Relaxed point defects in SnNa2SSe2 (C2/m)

Each is one defect in a periodic cell, named by the atoms that it adds and removes. Nearby atoms may have rearranged, and its site needn't be the most stable one. Unless it was free, the lattice is the bulk crystal's, which may come from another functional.

One S vacancy (Na16S7Se16Sn8, charge +2), loosely relaxed in r2SCAN:
47
Lattice="-5.7499 -5.9451 6.8057 -5.7499 5.9451 6.8057 -8.0583 -5.9451 -6.831" pbc="T T T"
Na -9.335 -5.947 -3.325
Na -5.64 -4.028 -3.261
Se -11.621 -9.735 -1.574
Se -8.148 -3.793 -1.579
Se -11.617 -2.156 -1.572
S -11.345 -5.94 -1.45
Se -4.656 -2.106 -1.483
Sn -10.331 -7.866 -0.034
Na -13.823 -5.947 0.005
Na -6.92 -5.947 0.011
Sn -10.321 -4.024 -0.031
Sn -6.889 -1.912 -0.006
Na -3.408 -0.006 0.076
Se -12.532 -8.193 1.537
S -9.443 -5.95 1.469
Se -12.539 -3.698 1.517
Se -9.116 -2.145 1.505
S -5.99 -0.006 1.488
Se -5.651 -3.782 1.571
Na -8.14 -0.007 3.279
Na -14.922 -7.734 3.381
Na -11.475 -5.943 3.39
Na -14.915 -4.16 3.382
Na -8.084 -4.161 3.357
Na -4.599 -1.777 3.375
Na -4.593 1.772 3.381
Na -11.393 -1.918 3.524
Se -7.112 2.063 5.14
Se -13.898 -2.153 5.232
Se -7.103 -2.064 5.153
S -13.529 -5.94 5.28
Se -10.413 -3.837 5.31
S -10.174 0.003 5.31
S -6.533 -5.938 5.507
Na -15.959 -5.946 6.634
Sn -5.834 -3.717 6.609
Sn -5.845 3.721 6.592
Sn -12.635 -4.033 6.807
Sn -9.268 -1.909 6.817
Sn -9.263 1.913 6.827
S -8.277 -0.003 8.25
Se -14.872 -3.805 8.301
Se -7.842 -3.78 8.338
Se -11.391 -2.167 8.386
Se -7.835 3.777 8.355
Na -13.84 -1.793 10.146
Na -10.328 0.002 10.203

One S vacancy (Na16S7Se16Sn8, charge -2), relaxed in r2SCAN:
47
Lattice="-5.7499 -5.9451 6.8057 -5.7499 5.9451 6.8057 -8.0583 -5.9451 -6.831" pbc="T T T"
Na -9.395 -5.948 -3.411
Na -5.642 -4.014 -3.295
Se -11.473 -2.182 -1.709
Se -8.132 -3.812 -1.613
S -11.368 -5.945 -1.499
Se -4.666 -2.113 -1.491
Sn -10.409 -7.886 -0.054
Sn -10.413 -4.008 -0.048
Sn -6.894 -1.93 -0.025
Na -3.368 -0.003 0.006
Na -13.792 -5.943 0.08
S -9.337 -5.949 1.339
Se -5.719 -3.827 1.521
Se -9.114 -2.103 1.488
S -5.997 -0.005 1.49
Se -12.429 -8.053 1.637
Se -12.437 -3.845 1.635
Se -2.356 -2.134 1.671
Na -14.914 -7.788 3.316
Na -11.403 -5.946 3.319
Na -14.924 -4.095 3.321
Na -8.06 -4.102 3.36
Na -4.658 -1.84 3.404
Na -4.66 1.835 3.408
Na -11.392 -1.935 3.507
Na -8.011 -0.005 3.466
S -6.898 -5.944 4.97
Se -17.237 -3.767 5.108
Se -13.876 -2.131 5.186
S -13.506 -5.942 5.262
Se -10.415 -3.835 5.311
S -10.109 0.004 5.341
Se -7.009 2.162 5.346
Se -6.998 -2.164 5.363
Na -16 -5.944 6.548
Na -12.642 -0.003 6.735
Sn -5.769 -4.23 6.781
Sn -12.643 -4.015 6.782
Sn -5.758 4.218 6.757
Sn -9.184 -1.97 6.888
Sn -9.181 1.974 6.891
Se -14.867 -3.843 8.285
Se -11.47 -2.122 8.332
S -8.304 0.001 8.341
Se -8.118 -3.808 8.478
Na -13.811 -1.837 10.163
Na -10.389 0.002 10.242

One S vacancy (Na16S7Se16Sn8, charge -1, atomic moments summing to 0.7 μB), relaxed in r2SCAN:
47
Lattice="-5.7499 -5.9451 6.8057 -5.7499 5.9451 6.8057 -8.0583 -5.9451 -6.831" pbc="T T T"
Na -9.366 -5.941 -3.39
Na -5.643 -4.015 -3.299
Se -11.522 -2.165 -1.669
Se -8.149 -3.803 -1.6
S -11.362 -5.943 -1.489
Se -4.671 -2.112 -1.496
Sn -10.401 -7.88 -0.048
Sn -10.4 -4.011 -0.039
Sn -6.894 -1.928 -0.022
Na -3.393 -0.005 0.015
Na -13.805 -5.945 0.063
S -9.366 -5.952 1.37
Se -5.689 -3.814 1.526
Se -9.112 -2.116 1.499
S -5.996 -0.004 1.486
Se -12.478 -8.09 1.597
Se -12.484 -3.816 1.598
Se -2.287 -2.139 1.655
Na -14.93 -7.771 3.329
Na -11.428 -5.947 3.32
Na -14.933 -4.135 3.345
Na -8.064 -4.12 3.359
Na -4.642 -1.814 3.395
Na -8.016 0.002 3.447
Na -4.634 1.816 3.401
Na -11.403 -1.929 3.5
S -6.861 -5.938 5.035
Se -17.288 -3.783 5.136
Se -13.899 -2.144 5.204
S -13.51 -5.944 5.268
Se -10.423 -3.832 5.302
Se -6.99 -2.175 5.339
S -10.105 0.005 5.331
Se -6.993 2.188 5.34
Na -15.984 -5.947 6.578
Sn -5.775 -4.186 6.755
Sn -12.641 -4.02 6.785
Na -12.647 -0.004 6.759
Sn -5.759 4.196 6.767
Sn -9.185 -1.961 6.853
Sn -9.182 1.965 6.865
Se -14.865 -3.83 8.291
Se -11.431 -2.139 8.336
S -8.301 -0.005 8.319
Se -8.043 -3.818 8.434
Na -13.812 -1.822 10.165
Na -10.388 -0.002 10.219

One Se vacancy (Na16S8Se15Sn8, charge +2), loosely relaxed in r2SCAN:
47
Lattice="-5.7499 -5.9451 6.8057 -5.7499 5.9451 6.8057 -8.0583 -5.9451 -6.831" pbc="T T T"
Na -9.207 -5.935 -3.449
Na -5.727 -4.283 -3.369
Se -8.176 -3.785 -1.584
Se -4.767 -2.17 -1.61
Se -11.674 -2.149 -1.56
S -11.275 -5.951 -1.471
Se -11.708 -9.58 -1.333
Sn -10.043 -7.797 -0.2
Sn -10.373 -3.977 -0.036
Sn -13.83 -2.029 0.011
Sn -6.909 -1.938 -0.031
Na -10.362 0.001 0.011
Na -3.492 -0.025 0.005
S -9.509 -5.992 1.448
S -12.901 0.017 1.427
Se -5.626 -3.786 1.539
Se -9.082 -2.19 1.53
S -5.996 -0.009 1.471
Se -12.55 -3.859 1.551
Na -11.411 -1.826 3.332
Na -14.986 -4.153 3.376
Na -8.024 -4.132 3.393
Na -4.624 -1.78 3.404
Na -8.057 -0.02 3.385
Na -4.627 1.784 3.403
Na -15.107 -7.674 3.525
Na -11.437 -5.839 3.518
Se -13.773 -2.167 5.118
Se -7.047 2.15 5.227
S -6.717 -6.021 5.26
S -13.601 -5.935 5.317
Se -10.404 -3.791 5.269
Se -6.99 -2.15 5.313
S -10.114 -0.008 5.319
Sn -5.952 -4.211 6.69
Na -5.786 0.058 6.747
Sn -12.597 -4.056 6.788
Sn -9.2 -1.899 6.813
Na -12.609 0.018 6.788
Sn -9.212 1.931 6.786
Se -14.865 -3.726 8.306
Se -11.381 -2.184 8.337
S -8.256 0.01 8.29
Se -7.833 -3.723 8.408
Se -7.958 3.799 8.357
Na -13.832 -1.8 10.177
Na -10.366 0.003 10.166

One Se vacancy (Na16S8Se15Sn8, charge -2), loosely relaxed in r2SCAN:
47
Lattice="-5.7499 -5.9451 6.8057 -5.7499 5.9451 6.8057 -8.0583 -5.9451 -6.831" pbc="T T T"
Na -9.21 -5.943 -3.454
Na -5.697 -4.321 -3.406
Se -8.152 -3.747 -1.659
Se -4.728 -2.159 -1.655
S -11.308 -5.823 -1.625
Se -11.651 -2.147 -1.5
Sn -6.908 -1.917 -0.066
Sn -13.64 -9.875 -0.022
Sn -10.55 -7.989 -0.02
Na -6.946 -5.923 -0.01
Sn -10.342 -4.078 -0.021
Sn -13.794 -1.891 0.05
S -5.919 -0.039 1.414
S -9.314 -5.794 1.534
Se -12.584 -3.975 1.514
Se -5.635 -3.754 1.498
Se -9.109 -2.118 1.47
S -12.771 -0.191 1.63
Na -11.353 -5.837 3.429
Na -14.907 -4.098 3.389
Na -8.051 -4.094 3.374
Na -11.574 -1.924 3.401
Na -4.567 -1.816 3.443
Na -8.042 -0.034 3.392
Na -4.613 1.843 3.393
Na -15.186 -7.691 3.469
Se -17.263 -3.965 4.933
Se -7.074 -2.079 5.145
S -13.55 -5.944 5.262
Se -10.483 -3.778 5.288
Se -13.958 -2.15 5.341
Se -7.028 2.211 5.258
S -6.676 -5.908 5.435
S -10.157 -0.008 5.361
Na -5.754 -0.003 6.639
Na -16.129 -5.895 6.77
Na -9.166 -5.908 6.817
Sn -9.153 -1.963 6.844
Sn -9.208 1.914 6.773
Sn -12.692 -4.004 6.852
S -8.229 0.007 8.265
Se -7.952 3.785 8.339
Se -11.428 -2.1 8.361
Se -14.777 -3.95 8.469
Se -8.092 -3.75 8.476
Na -13.81 -1.767 10.146
Na -10.404 -0.025 10.21

One Se vacancy (Na16S8Se15Sn8, charge -1, atomic moments summing to 0.6 μB), relaxed in r2SCAN:
47
Lattice="-5.7499 -5.9451 6.8057 -5.7499 5.9451 6.8057 -8.0583 -5.9451 -6.831" pbc="T T T"
Na -9.206 -5.964 -3.406
Na -5.686 -4.301 -3.415
S -11.309 -5.812 -1.596
Se -8.14 -3.747 -1.642
Se -4.733 -2.165 -1.644
Se -11.648 -2.135 -1.505
Sn -6.907 -1.912 -0.061
Na -6.935 -5.941 -0.005
Sn -10.324 -4.055 -0.027
Sn -13.813 -1.97 0.025
Sn -10.541 -7.909 0.103
S -5.905 -0.038 1.42
S -9.302 -5.78 1.539
Se -12.563 -3.912 1.53
Se -5.624 -3.76 1.488
Se -9.106 -2.107 1.477
S -12.842 -0.108 1.541
Na -11.337 -5.823 3.446
Na -14.952 -4.112 3.413
Na -8.055 -4.072 3.356
Na -11.582 -1.872 3.402
Na -4.563 -1.81 3.434
Na -8.023 -0.048 3.387
Na -4.568 1.83 3.399
Na -15.152 -7.668 3.501
Se -17.371 -3.947 5.043
Se -7.028 -2.096 5.188
Se -7.023 2.175 5.231
S -6.757 -6.004 5.339
S -13.544 -5.934 5.258
Se -10.469 -3.761 5.283
S -10.143 -0.005 5.347
Se -14.017 -2.166 5.372
Sn -5.738 -4.115 6.661
Na -5.742 0.027 6.667
Na -16.112 -5.891 6.787
Na -9.198 -5.926 6.811
Sn -12.684 -4.015 6.847
Sn -9.167 -1.933 6.822
Sn -9.193 1.929 6.771
S -8.233 0.005 8.266
Se -7.934 -3.735 8.417
Se -11.378 -2.138 8.369
Se -7.952 3.794 8.358
Se -14.757 -3.944 8.475
Na -13.816 -1.779 10.126
Na -10.402 -0.02 10.183

One Na vacancy (Na15S8Se16Sn8, charge -1), loosely relaxed in r2SCAN:
47
Lattice="-5.7499 -5.9451 6.8057 -5.7499 5.9451 6.8057 -8.0583 -5.9451 -6.831" pbc="T T T"
Na -9.203 -5.984 -3.433
Na -5.772 -4.156 -3.416
Se -11.646 -9.744 -1.553
Se -8.205 -3.754 -1.581
Se -4.706 -2.154 -1.563
Se -11.619 -2.133 -1.603
S -11.276 -5.95 -1.517
Sn -13.787 -9.948 -0.033
Sn -10.355 -7.887 -0.023
Sn -10.37 -4.003 -0.021
Sn -6.889 -1.909 0.005
Na -3.433 -0.009 0.013
Se -12.531 -8.08 1.545
S -9.424 -5.948 1.457
Se -12.525 -3.812 1.49
Se -5.642 -3.799 1.526
S -12.884 -0.009 1.457
S -5.936 0.001 1.506
Se -9.077 -2.157 1.55
Na -14.961 -7.568 3.366
Na -11.563 -5.91 3.378
Na -8.056 -4.17 3.391
Na -11.543 -1.816 3.373
Na -4.569 -1.815 3.392
Na -8.052 -0.012 3.385
Na -4.579 1.786 3.397
Se -10.475 -3.794 5.244
Se -13.943 -2.207 5.25
Se -7.023 -2.157 5.227
Se -7.012 2.15 5.208
S -6.685 -5.942 5.317
S -10.165 0.007 5.266
S -13.558 -5.972 5.377
Na -16.093 -5.939 6.765
Sn -12.665 -4.022 6.811
Sn -9.216 -1.912 6.758
Na -12.668 -0.008 6.757
Na -5.769 0.002 6.807
Sn -9.194 1.925 6.774
Sn -5.746 4.007 6.791
S -8.302 -0.035 8.199
Se -7.907 -3.76 8.341
Se -11.388 -2.161 8.344
Se -7.899 3.729 8.338
Se -14.849 -3.803 8.364
Na -13.805 -1.78 10.186
Na -10.297 0.035 10.207

One Sn vacancy (Na16S8Se16Sn7, charge -4), relaxed in r2SCAN:
47
Lattice="-5.7499 -5.9451 6.8057 -5.7499 5.9451 6.8057 -8.0583 -5.9451 -6.831" pbc="T T T"
Na -9.195 -5.871 -3.546
Na -5.825 -4.182 -3.512
S -11.238 -5.924 -1.564
Se -8.168 -3.738 -1.602
Se -11.613 -2.152 -1.558
Se -4.695 -2.151 -1.547
Sn -10.469 -7.945 -0.062
Na -6.899 -5.877 -0.021
Sn -10.373 -4.038 -0.006
Sn -6.904 -1.907 -0.02
S -9.316 -5.899 1.407
Se -12.585 -3.906 1.463
Se -9.102 -2.153 1.524
S -5.96 -0.003 1.457
Se -12.401 -7.974 1.645
Se -5.636 -3.741 1.557
S -12.788 -0.211 1.622
Na -14.919 -7.767 3.25
Na -11.441 -5.923 3.334
Na -14.962 -4.08 3.428
Na -11.568 -1.899 3.354
Na -8.108 0.014 3.441
Na -4.598 1.869 3.362
Na -7.968 -4.183 3.487
Na -4.638 -1.817 3.514
Se -17.223 -3.767 5.127
Se -7.141 -2.034 5.138
S -6.769 -6.154 5.155
Se -10.487 -3.816 5.226
S -13.593 -5.934 5.319
Se -13.874 -2.089 5.282
Se -6.971 2.036 5.302
S -10.226 0.055 5.371
Na -16.265 -5.873 6.816
Na -9.044 -5.883 6.771
Sn -12.649 -3.979 6.794
Sn -9.082 -2.004 6.831
Na -5.743 -0.179 6.799
Sn -9.17 1.908 6.789
Sn -5.75 4.192 6.802
Se -14.821 -3.818 8.347
Se -11.426 -2.09 8.304
S -8.313 0.012 8.339
Se -7.931 3.787 8.351
Se -8.097 -3.775 8.454
Na -13.738 -1.898 10.223
Na -10.359 0.071 10.323

One Sn vacancy (Na16S8Se16Sn7, charge -3, atomic moments summing to 0.6 μB), relaxed in r2SCAN:
47
Lattice="-5.7499 -5.9451 6.8057 -5.7499 5.9451 6.8057 -8.0583 -5.9451 -6.831" pbc="T T T"
Na -9.196 -5.878 -3.537
Na -5.822 -4.183 -3.511
Se -11.526 -9.658 -1.624
S -11.234 -5.92 -1.557
Se -8.166 -3.757 -1.594
Se -4.702 -2.158 -1.564
Se -11.592 -2.147 -1.571
Sn -10.425 -7.896 -0.018
Na -6.893 -5.901 -0.02
Sn -10.377 -4.019 -0.014
Sn -6.895 -1.926 -0.018
S -9.335 -5.904 1.411
Se -12.579 -3.907 1.474
Se -9.087 -2.155 1.533
S -5.955 -0.002 1.455
Se -12.428 -7.985 1.62
Se -5.647 -3.767 1.562
S -12.809 -0.201 1.611
Na -14.902 -7.735 3.282
Na -11.565 -1.894 3.342
Na -11.448 -5.936 3.357
Na -14.974 -4.096 3.421
Na -8.087 0.001 3.428
Na -4.592 1.855 3.379
Na -7.982 -4.2 3.484
Na -4.632 -1.793 3.469
S -6.762 -6.155 5.159
Se -10.492 -3.809 5.227
Se -7.111 -2.074 5.176
S -13.595 -5.942 5.328
Se -13.898 -2.119 5.275
Se -6.983 2.037 5.306
S -10.2 0.034 5.356
Na -16.264 -5.877 6.828
Na -9.052 -5.888 6.755
Sn -12.655 -3.999 6.794
Sn -9.138 -1.949 6.79
Na -5.747 -0.145 6.801
Sn -9.183 1.925 6.798
Sn -5.745 4.178 6.792
Se -11.4 -2.128 8.311
S -8.321 0.02 8.33
Se -7.938 3.787 8.345
Se -14.821 -3.817 8.351
Se -8.042 -3.718 8.395
Na -13.736 -1.901 10.225
Na -10.36 0.068 10.322

One interstitial S atom (Na16S9Se16Sn8, charge -2), loosely relaxed in r2SCAN:
49
Lattice="-5.7499 -5.9451 6.8057 -5.7499 5.9451 6.8057 -8.0583 -5.9451 -6.831" pbc="T T T"
Na -9.174 -5.94 -3.431
Na -5.699 -4.181 -3.408
Se -4.835 -2.021 -1.743
Se -11.663 -9.739 -1.55
S -11.281 -5.926 -1.465
Se -8.169 -3.835 -1.54
Se -11.593 -2.182 -1.483
Sn -6.948 -1.862 -0.147
Sn -10.399 -7.919 0.013
Sn -10.368 -4.032 0.044
Na -3.496 -0.114 -0.015
Na -10.394 0.021 0.046
Se -12.617 -8.136 1.532
S -9.523 -6.012 1.451
Se -12.591 -3.848 1.549
Se -9.17 -2.158 1.515
S -12.817 -0.004 1.501
S -5.993 0.045 1.493
Se -2.126 -2.053 1.67
Se -5.722 -3.059 1.836
S -6.071 -5.247 1.862
Na -15.07 -4.227 3.283
Na -15.013 -7.906 3.359
Na -11.611 -5.933 3.379
Na -8.114 -4.171 3.379
Na -11.493 -1.891 3.354
Na -8.026 -0.056 3.417
Na -4.629 1.861 3.42
Na -4.415 -1.571 3.636
S -10.174 -0.229 5.11
Se -10.484 -3.89 5.236
Se -14.006 -2.283 5.188
Se -6.922 2.17 5.172
S -13.722 -5.918 5.332
Se -7.051 -2.24 5.276
S -6.643 -5.994 5.408
Na -12.671 -0.177 6.402
Sn -12.649 -4.035 6.8
Sn -9.218 -1.926 6.786
Na -5.822 -0.021 6.804
Sn -9.244 1.893 6.781
Sn -5.806 -4.07 6.871
Sn -5.812 3.972 6.866
Se -11.456 -2.18 8.302
Se -8.031 -3.936 8.354
Se -14.85 -3.774 8.385
S -8.138 -0.243 8.386
Na -13.744 -1.682 10.197
Na -10.085 -0.129 10.414

One interstitial S atom (Na16S9Se16Sn8, charge -1, atomic moments summing to 0.7 μB), loosely relaxed in r2SCAN:
49
Lattice="-5.7499 -5.9451 6.8057 -5.7499 5.9451 6.8057 -8.0583 -5.9451 -6.831" pbc="T T T"
Na -9.21 -5.961 -3.433
Na -5.725 -4.149 -3.427
Se -4.764 -2.06 -1.702
Se -8.185 -3.821 -1.568
Se -11.675 -9.747 -1.537
S -11.295 -5.94 -1.484
Se -11.593 -2.184 -1.481
Sn -6.939 -1.889 -0.131
Sn -13.867 -9.992 0.046
Sn -10.398 -7.928 -0.004
Sn -10.369 -4.048 0.034
Na -3.486 -0.052 -0.007
Sn -13.828 -1.936 0.061
Na -10.379 -0.004 0.055
S -9.538 -6.023 1.435
Se -12.615 -8.118 1.531
Se -9.097 -2.201 1.533
S -12.832 0.003 1.53
S -5.98 -0.02 1.459
Se -12.572 -3.822 1.566
Se -5.55 -3.271 1.696
S -6.143 -5.378 1.888
Na -15.046 -4.22 3.309
Na -14.995 -7.817 3.351
Na -11.585 -5.949 3.389
Na -8.099 -4.193 3.433
Na -11.483 -1.834 3.374
Na -8.052 -0.03 3.397
Na -4.594 1.82 3.425
Na -4.528 -1.609 3.633
Se -10.49 -3.835 5.226
Se -14.011 -2.294 5.173
S -10.178 -0.085 5.224
Se -6.924 2.178 5.183
S -13.688 -5.949 5.311
Se -7.054 -2.2 5.27
S -6.657 -5.981 5.441
Na -12.749 -0.175 6.397
Sn -9.15 1.944 6.719
Sn -12.67 -4.061 6.792
Sn -9.243 -1.917 6.792
Na -5.794 -0.001 6.813
Se -11.469 -2.243 8.316
S -8.238 -0.096 8.318
Se -8.025 -3.855 8.376
Se -14.866 -3.802 8.376
Se -7.904 3.846 8.429
Na -13.766 -1.714 10.182
Na -10.118 -0.121 10.457

One interstitial Se atom (Na16S8Se17Sn8, charge -2), loosely relaxed in r2SCAN:
49
Lattice="-5.7499 -5.9451 6.8057 -5.7499 5.9451 6.8057 -8.0583 -5.9451 -6.831" pbc="T T T"
Na -9.153 -5.962 -3.402
Na -5.683 -4.18 -3.447
Se -8.117 -3.743 -1.694
Se -11.694 -2.025 -1.744
Se -4.643 -2.213 -1.561
S -11.278 -5.924 -1.47
Sn -10.519 -8.117 -0.329
Sn -10.413 -3.797 -0.186
Na -6.977 -5.969 -0.073
Sn -6.891 -1.936 -0.056
Sn -13.817 -9.991 0.029
Sn -13.804 -1.972 0.034
Na -3.456 -0.031 0.007
Na -13.704 -6.003 0.132
S -12.809 -0.058 1.443
S -5.855 -0.041 1.415
Se -5.68 -3.814 1.527
Se -9.093 -1.844 1.451
Se -12.568 -8.174 1.584
Se -9.105 -7.152 1.64
S -9.131 -4.896 1.64
Se -12.541 -3.796 1.559
Na -14.943 -7.76 3.306
Na -11.283 -5.96 3.283
Na -14.933 -4.226 3.308
Na -11.434 -1.84 3.356
Na -4.611 -1.791 3.358
Na -7.983 -0.037 3.428
Na -4.593 1.755 3.381
Na -7.842 -3.977 3.677
Se -17.481 -4.02 4.937
Se -13.85 -2.269 5.07
S -13.449 -5.976 5.182
Se -10.408 -3.805 5.236
Se -6.956 -2.016 5.337
S -6.797 -6.011 5.404
S -10.17 -0.032 5.363
Se -6.92 1.924 5.385
Na -16.152 -5.927 6.587
Sn -12.65 -4.066 6.741
Sn -9.198 -1.971 6.827
Sn -9.204 1.89 6.841
Se -14.797 -4.131 8.316
Se -11.413 -2.198 8.328
S -8.321 -0.046 8.335
Se -7.999 -3.844 8.394
Se -7.964 3.766 8.398
Na -10.565 -0.074 10.086
Na -13.536 -2.076 10.566

One interstitial Se atom (Na16S8Se17Sn8, charge -1, atomic moments summing to 0.6 μB), loosely relaxed in r2SCAN:
49
Lattice="-5.7499 -5.9451 6.8057 -5.7499 5.9451 6.8057 -8.0583 -5.9451 -6.831" pbc="T T T"
Na -9.157 -5.965 -3.409
Na -5.668 -4.186 -3.442
Se -8.138 -3.74 -1.692
Se -11.711 -2.082 -1.721
Se -4.649 -2.219 -1.554
S -11.255 -5.94 -1.47
Sn -10.483 -8.108 -0.331
Sn -10.394 -3.802 -0.182
Na -6.967 -5.966 -0.068
Sn -6.889 -1.935 -0.059
Sn -13.84 -10 0.032
Sn -13.818 -1.97 0.041
Na -3.454 -0.03 0.001
Na -13.706 -5.997 0.122
Se -9.096 -1.857 1.434
S -12.829 -0.046 1.441
S -5.868 -0.041 1.419
Se -12.528 -8.214 1.522
Se -12.514 -3.775 1.537
Se -5.681 -3.816 1.522
S -9.135 -4.901 1.638
Se -9.117 -7.161 1.651
Na -14.931 -7.746 3.298
Na -11.288 -5.957 3.308
Na -14.931 -4.244 3.305
Na -4.634 -1.783 3.341
Na -11.425 -1.83 3.36
Na -7.985 -0.033 3.424
Na -4.607 1.734 3.366
Na -7.857 -3.961 3.664
Se -17.499 -3.95 5.001
Se -13.885 -2.28 5.079
S -13.447 -5.981 5.179
Se -10.42 -3.796 5.248
S -6.761 -5.99 5.384
Se -6.956 -2.047 5.366
S -10.154 -0.031 5.358
Se -6.929 1.948 5.4
Na -16.158 -5.938 6.578
Sn -12.649 -4.079 6.749
Sn -9.212 -1.962 6.836
Sn -9.212 1.888 6.847
Se -14.815 -4.127 8.282
Se -11.417 -2.198 8.331
S -8.319 -0.043 8.343
Se -7.984 -3.835 8.391
Se -7.96 3.76 8.399
Na -10.519 -0.057 10.09
Na -13.531 -2.063 10.571

One interstitial Sn atom (Na16S8Se16Sn9, charge +4), loosely relaxed in r2SCAN:
49
Lattice="-5.7499 -5.9451 6.8057 -5.7499 5.9451 6.8057 -8.0583 -5.9451 -6.831" pbc="T T T"
Na -9.27 -5.946 -3.471
Na -5.784 -4.202 -3.414
Se -11.665 -9.649 -1.629
Se -8.206 -3.76 -1.572
Se -11.666 -2.223 -1.63
Se -4.818 -2.275 -1.394
S -11.173 -5.942 -1.326
Sn -10.354 -7.991 -0.074
Sn -10.366 -3.89 -0.081
Sn -7.055 -1.832 -0.09
Sn -13.752 -9.77 0.005
Sn -13.763 -2.119 -0.004
Na -13.688 -5.95 0.072
S -13.042 -0.005 1.23
S -6.017 -0.007 1.423
Se -9.156 -2.067 1.468
Se -12.424 -8.096 1.614
Se -5.671 -3.893 1.627
Se -12.439 -3.797 1.598
S -9.164 -5.959 1.758
Sn -6.846 -5.958 2.509
Na -14.897 -7.782 3.306
Na -14.893 -4.111 3.322
Na -11.535 -1.759 3.392
Na -4.616 -1.746 3.363
Na -8.008 -0.002 3.359
Na -4.606 1.738 3.371
Na -11.421 -5.934 3.506
Na -8.449 -3.702 3.643
S -6.828 -5.937 4.914
S -13.638 -5.94 5.206
Se -13.941 -2.177 5.245
Se -6.91 -2.051 5.286
S -10.022 -0.003 5.299
Se -6.926 2.06 5.273
Se -10.562 -3.682 5.405
Na -12.552 0.015 6.296
Na -9.233 -5.955 6.741
Na -16.217 -5.94 6.697
Sn -12.795 -4.11 6.726
Sn -9.083 -1.869 6.786
Sn -9.085 1.857 6.796
Se -14.913 -3.891 8.266
Se -7.951 -3.781 8.278
S -8.18 -0.009 8.279
Se -7.946 3.768 8.295
Se -11.414 -2.078 8.434
Na -14.231 -2.248 10.434
Na -9.81 0.014 10.443

One interstitial Sn atom (Na16S8Se16Sn9, charge +2), relaxed in r2SCAN:
49
Lattice="-5.7499 -5.9451 6.8057 -5.7499 5.9451 6.8057 -8.0583 -5.9451 -6.831" pbc="T T T"
Na -9.317 -5.852 -3.499
Na -5.959 -4.181 -3.243
Se -8.236 -3.812 -1.502
Se -4.781 -2.128 -1.503
S -11.282 -5.942 -1.406
Se -11.572 -2.122 -1.424
Sn -13.805 -9.99 0.032
Na -13.806 -5.922 0.027
Sn -6.899 -2.076 0.039
Sn -13.807 -1.938 0.029
Sn -10.443 -7.837 0.065
Sn -10.378 -4.006 0.097
Na -10.316 0.036 0.099
S -9.374 -5.974 1.481
Se -2.228 -2.133 1.516
S -12.913 0.006 1.518
Se -12.595 -8.134 1.591
Se -12.549 -3.794 1.65
Se -5.583 -3.825 1.583
Se -9.019 -2.124 1.581
S -5.897 -0.167 1.839
Na -15.055 -7.813 3.334
Na -11.474 -6.117 3.26
Na -15.133 -4.176 3.257
Na -7.851 -4.161 3.333
Na -11.443 -1.634 3.267
Na -4.509 -1.867 3.547
Na -8.091 -0.176 3.629
Na -4.419 1.779 3.643
Se -10.227 -3.718 4.947
S -13.664 -6.11 5.045
Se -14.102 -1.986 5.008
Se -7.017 2.158 5.237
Se -6.959 -2.184 5.301
S -6.64 -5.933 5.376
Se -17.302 -3.808 5.356
S -10.182 -0.037 5.414
Sn -12.661 -3.989 5.521
Na -9.241 -5.925 6.806
Sn -9.112 -1.897 6.826
Na -12.655 -0.039 6.848
Sn -9.184 1.938 6.8
Sn -12.65 -3.984 8.18
Se -8.006 -3.817 8.334
S -8.271 -0.001 8.299
Se -11.195 -1.991 8.696
Se -15.08 -3.696 8.764
Na -13.857 -1.61 10.428
Na -10.234 0.102 10.39

One interstitial Sn atom (Na16S8Se16Sn9, charge +1, atomic moments summing to 0.7 μB), relaxed in r2SCAN:
49
Lattice="-5.7499 -5.9451 6.8057 -5.7499 5.9451 6.8057 -8.0583 -5.9451 -6.831" pbc="T T T"
Na -9.284 -5.879 -3.501
Na -5.952 -4.135 -3.228
Se -8.231 -3.815 -1.499
Se -4.773 -2.074 -1.471
S -11.279 -5.946 -1.405
Se -11.568 -2.131 -1.44
Sn -13.83 -9.982 0.048
Na -13.827 -5.93 0.027
Sn -6.899 -2.081 0.035
Sn -13.805 -1.934 0.024
Sn -10.445 -7.853 0.064
Sn -10.387 -4.008 0.093
Na -10.304 0.015 0.086
S -9.38 -5.979 1.474
Se -2.237 -2.106 1.507
S -12.874 -0.007 1.499
Se -12.598 -8.118 1.598
Se -12.561 -3.789 1.637
Se -5.582 -3.82 1.57
Se -9.012 -2.133 1.578
S -5.905 -0.155 1.854
Na -15.068 -7.807 3.32
Na -11.479 -6.128 3.266
Na -7.834 -4.176 3.322
Na -15.13 -4.135 3.263
Na -11.426 -1.625 3.281
Na -4.5 -1.887 3.554
Na -8.082 -0.189 3.644
Na -4.432 1.776 3.621
Se -10.268 -3.821 4.825
S -13.705 -6.12 5.044
Se -14.072 -1.991 5.018
Se -7.016 2.162 5.246
Se -6.877 -2.201 5.264
S -10.207 0.078 5.338
S -6.638 -5.933 5.376
Se -17.285 -3.828 5.369
Sn -12.648 -4.019 5.526
Na -9.234 -5.874 6.818
Sn -9.113 -1.886 6.821
Na -12.628 -0.055 6.84
Sn -9.176 1.921 6.798
Sn -12.666 -3.972 8.184
S -8.251 0.061 8.334
Se -7.962 -3.87 8.412
Se -15.111 -3.738 8.748
Se -11.328 -1.971 8.805
Na -13.879 -1.626 10.432
Na -10.228 0.103 10.397
